Relaxed structures: P63/mcm Zr5Si3(0001) on Fm-3m Ca(111)

1 cell of Zr5Si3(0001) on 4 of Ca(111), with [2-1-10] along [10-1]; the film is strained by −1.6% and −1.6% in the plane and +1.0% along its normal. The learned potential PET-MAD placed the film on the substrate, for up to three pairs of terminations. DFT then relaxed up to 6 Å on each side of the interface, with the rest of the substrate held and the rest of the film rigid, and the same atoms of each slab alone.

The interface (16 Ca, 15 Si and 25 Zr atoms), relaxed in r2SCAN+rVV10:
56
Lattice="7.8559 0 0 -3.928 6.8034 0 0 0 38.4" pbc="T T F"
Ca -0.001 0.012 6.876
Ca 3.927 0.012 6.876
Ca -1.965 3.413 6.876
Ca 1.963 3.413 6.876
Ca 1.966 1.136 10.018
Ca 5.894 1.136 10.018
Ca 0.002 4.538 10.018
Ca 3.93 4.538 10.018
Ca 1.992 5.575 13.141
Ca -1.947 5.736 13.19
Ca -0.108 2.308 13.275
Ca 3.901 2.284 13.272
Ca 0.343 6.667 16.267
Ca 3.851 6.771 16.297
Ca 1.729 2.95 16.715
Ca 5.644 3.75 16.671
Si 3.82 2.669 18.922
Si -0.106 4.191 18.875
Zr 6.321 1.642 19.147
Zr 2.404 5.189 19.143
Si 0.599 0.026 19.15
Zr 3.34 0.031 19.196
Zr 1.421 2.362 20.235
Zr -2.485 4.495 20.225
Si 2.246 0.024 21.77
Zr 7.337 0.024 21.836
Zr 4.342 1.744 21.78
Si -0.971 2.677 21.776
Si 2.962 4.172 21.768
Zr 0.416 5.108 21.772
Zr 1.421 2.3 23.175
Zr -2.507 4.555 23.174
Si 0.564 0.025 24.589
Zr 3.371 0.026 24.588
Zr 6.338 1.74 24.59
Si 3.813 2.684 24.591
Si -0.115 4.171 24.588
Zr 2.41 5.114 24.589
Zr 1.42 2.293 25.991
Zr -2.507 4.561 25.991
Si 2.281 0.025 27.389
Zr 7.336 0.026 27.397
Zr 4.354 1.746 27.396
Si -0.973 2.683 27.392
Si 2.955 4.171 27.388
Zr 0.426 5.107 27.395
Zr 1.423 2.294 28.802
Zr -2.509 4.564 28.802
Zr 3.388 0.03 30.035
Zr 6.33 1.725 30.035
Zr 2.401 5.137 30.034
Si -0.141 4.128 30.247
Si 0.617 0.029 30.258
Si 3.787 2.733 30.252
Zr 1.42 2.305 31.576
Zr -2.509 4.562 31.576

The strained slab of P63/mcm Zr5Si3(0001) alone (15 Si and 25 Zr atoms), relaxed in r2SCAN+rVV10:
40
Lattice="7.8559 0 0 -3.928 6.8034 0 0 0 25.6" pbc="T T F"
Si 0.47 0.026 6.493
Si 3.81 2.632 6.488
Si -0.118 4.222 6.501
Zr 3.285 0.026 6.589
Zr 6.33 1.782 6.588
Zr 2.402 5.073 6.591
Zr 1.389 2.292 7.683
Zr -2.545 4.56 7.682
Si 2.229 0.025 9.223
Si -0.997 2.699 9.219
Si 2.929 4.157 9.224
Zr 7.293 0.026 9.279
Zr 4.326 1.739 9.276
Zr 0.4 5.119 9.283
Zr 1.387 2.293 10.642
Zr -2.54 4.561 10.642
Si 0.53 0.025 12.056
Zr 3.338 0.026 12.055
Zr 6.305 1.74 12.057
Si 3.78 2.684 12.058
Si -0.148 4.17 12.055
Zr 2.377 5.114 12.056
Zr 1.387 2.293 13.457
Zr -2.54 4.561 13.458
Si 2.248 0.025 14.856
Zr 7.303 0.025 14.864
Zr 4.321 1.746 14.863
Si -1.006 2.683 14.859
Si 2.922 4.17 14.855
Zr 0.393 5.106 14.862
Zr 1.39 2.293 16.269
Zr -2.542 4.564 16.269
Zr 3.355 0.03 17.502
Zr 6.297 1.725 17.502
Zr 2.368 5.137 17.501
Si 0.584 0.029 17.725
Si 3.754 2.733 17.719
Si -0.174 4.128 17.715
Zr 1.387 2.305 19.043
Zr -2.542 4.562 19.043

The interface (16 Ca, 15 Si and 25 Zr atoms), relaxed in r2SCAN+rVV10:
56
Lattice="7.8559 0 0 -3.928 6.8034 0 0 0 38.4" pbc="T T F"
Ca -0.001 0.012 6.745
Ca 3.927 0.012 6.745
Ca -1.965 3.413 6.745
Ca 1.963 3.413 6.745
Ca 1.966 1.136 9.886
Ca 5.894 1.136 9.886
Ca 0.002 4.538 9.886
Ca 3.93 4.538 9.886
Ca 3.95 2.271 12.88
Ca 0.179 2.24 13.178
Ca -2.051 5.551 13.181
Ca 1.929 5.825 13.178
Ca 3.505 0.273 16.107
Ca 5.935 2.875 16.112
Ca 2.469 3.678 16.108
Ca 0.043 0.005 17.082
Zr 0.045 4.545 17.777
Si -0.784 2.269 19.038
Si 2.429 4.959 19.04
Si -1.51 6.397 19.041
Zr 4.941 0.576 19.254
Zr 2.021 2.287 19.255
Zr 4.959 3.958 19.255
Zr 0.044 0.007 20.412
Zr 0.046 4.54 20.52
Zr 2.981 0.552 21.928
Si 0.908 2.259 21.923
Zr 5.962 2.277 21.928
Zr 2.976 3.997 21.926
Si -2.363 4.938 21.922
Si 1.591 6.431 21.921
Zr 0.045 0.007 23.319
Zr 0.046 4.543 23.315
Zr 4.963 0.56 24.722
Si -0.812 2.275 24.723
Zr 1.996 2.276 24.722
Zr 4.963 3.989 24.724
Si 2.438 4.934 24.725
Si -1.49 6.42 24.722
Zr 0.046 0.008 26.124
Zr 0.045 4.543 26.124
Zr 2.981 0.548 27.518
Si 0.904 2.256 27.54
Zr 5.963 2.28 27.518
Zr 2.973 3.996 27.519
Si -2.366 4.943 27.54
Si 1.596 6.431 27.538
Zr 0.046 4.543 28.877
Zr 0.041 0.011 29.088
Zr 4.951 0.594 30.161
Zr 2.02 2.275 30.164
Zr 4.945 3.97 30.161
Si -0.778 2.331 30.334
Si 2.374 4.939 30.329
Si -1.461 6.367 30.321
Zr 0.044 4.552 31.655

The strained slab of P63/mcm Zr5Si3(0001) alone (15 Si and 25 Zr atoms), relaxed in r2SCAN+rVV10:
40
Lattice="7.8559 0 0 -3.928 6.8034 0 0 0 26.88" pbc="T T F"
Zr 0.047 4.542 6.491
Si -0.808 2.313 7.765
Si 2.406 4.913 7.764
Si -1.453 6.396 7.771
Zr 4.976 0.568 8.019
Zr 2.003 2.26 8.016
Zr 4.953 3.991 8.013
Zr 0.046 0.006 9.046
Zr 0.05 4.539 9.25
Zr 2.985 0.55 10.648
Si 0.904 2.249 10.636
Zr 5.966 2.276 10.648
Zr 2.981 3.994 10.646
Si -2.362 4.948 10.633
Si 1.606 6.427 10.635
Zr 0.049 0.006 12.032
Zr 0.049 4.541 12.036
Zr 4.966 0.559 13.442
Si -0.808 2.273 13.442
Zr 2 2.275 13.441
Zr 4.967 3.988 13.443
Si 2.442 4.933 13.444
Si -1.486 6.419 13.441
Zr 0.049 0.006 14.844
Zr 0.048 4.542 14.844
Zr 2.984 0.547 16.238
Zr 5.967 2.279 16.237
Zr 2.977 3.995 16.238
Si 0.908 2.254 16.259
Si -2.362 4.942 16.26
Si 1.6 6.429 16.258
Zr 0.05 4.542 17.596
Zr 0.045 0.01 17.808
Zr 4.955 0.593 18.881
Zr 2.024 2.274 18.884
Zr 4.949 3.969 18.881
Si 2.378 4.938 19.049
Si -1.457 6.366 19.041
Si -0.774 2.33 19.054
Zr 0.048 4.551 20.375

The interface (16 Ca, 15 Si and 25 Zr atoms), relaxed in r2SCAN+rVV10:
56
Lattice="7.8559 0 0 -3.928 6.8034 0 0 0 38.4" pbc="T T F"
Ca -0.001 0.012 7.163
Ca 3.927 0.012 7.163
Ca -1.965 3.413 7.163
Ca 1.963 3.413 7.163
Ca 1.966 1.136 10.305
Ca 5.894 1.136 10.305
Ca 0.002 4.538 10.305
Ca 3.93 4.538 10.305
Ca 3.934 2.249 13.433
Ca 0.067 2.212 13.493
Ca -2.037 5.621 13.505
Ca 1.977 5.737 13.506
Ca 5.988 3.178 16.543
Ca 2.095 3.522 16.527
Ca -0.196 6.781 16.547
Ca 3.933 6.77 17.401
Zr 3.938 2.222 18.84
Zr 0.028 4.485 18.828
Si 6.329 2.628 20.074
Si 2.398 4.071 20.106
Si -0.814 6.753 20.084
Zr 0.992 1.638 20.302
Zr 4.923 5.066 20.301
Zr 1.998 6.751 20.305
Zr 3.953 2.216 21.55
Zr 0.013 4.487 21.55
Zr 6.886 1.665 23.013
Si 1.556 2.612 22.977
Si 5.481 4.095 22.983
Zr 2.957 5.038 23.014
Zr -1.929 6.754 23.013
Si 0.877 6.753 22.983
Zr 3.947 2.217 24.384
Zr 0.018 4.485 24.383
Zr 1.009 1.664 25.786
Si 6.34 2.608 25.787
Si 2.411 4.095 25.784
Zr 4.936 5.038 25.784
Si -0.838 6.753 25.785
Zr 1.97 6.754 25.784
Zr 3.947 2.217 27.198
Zr 0.019 4.486 27.2
Zr 6.88 1.672 28.554
Si 1.554 2.609 28.623
Si 5.482 4.093 28.621
Zr 2.951 5.03 28.553
Zr -1.924 6.753 28.555
Si 0.876 6.753 28.621
Zr 3.948 2.217 30.127
Zr 0.016 4.487 30.128
Zr 1.001 1.655 31.272
Si 6.357 2.578 31.284
Si 2.429 4.129 31.28
Zr 4.928 5.055 31.274
Si -0.878 6.755 31.283
Zr 1.984 6.755 31.271

The strained slab of P63/mcm Zr5Si3(0001) alone (15 Si and 25 Zr atoms), relaxed in r2SCAN+rVV10:
40
Lattice="7.8559 0 0 -3.928 6.8034 0 0 0 25.6" pbc="T T F"
Zr 3.947 2.213 6.532
Zr 0.019 4.482 6.532
Si 6.322 2.639 7.81
Si 2.393 4.058 7.807
Si -0.801 6.751 7.811
Zr 1.007 1.658 8.116
Zr 4.937 5.037 8.116
Zr 1.968 6.751 8.115
Zr 3.948 2.217 9.316
Zr 0.022 4.483 9.316
Zr 6.883 1.67 10.766
Si 1.552 2.601 10.758
Si 5.48 4.099 10.758
Zr 2.957 5.033 10.767
Zr -1.919 6.752 10.766
Si 0.886 6.752 10.758
Zr 3.949 2.216 12.144
Zr 0.02 4.484 12.144
Zr 1.011 1.663 13.546
Si 6.342 2.607 13.547
Si 2.414 4.094 13.544
Zr 4.938 5.037 13.545
Si -0.836 6.752 13.545
Zr 1.972 6.753 13.544
Zr 3.949 2.216 14.959
Zr 0.021 4.485 14.96
Zr 6.882 1.671 16.315
Zr 2.954 5.029 16.314
Zr -1.921 6.752 16.315
Si 1.556 2.608 16.383
Si 5.484 4.092 16.381
Si 0.878 6.752 16.381
Zr 3.95 2.216 17.887
Zr 0.018 4.486 17.889
Zr 1.003 1.654 19.032
Si 6.359 2.577 19.044
Si 2.431 4.128 19.04
Zr 4.93 5.054 19.034
Si -0.875 6.754 19.044
Zr 1.986 6.754 19.031
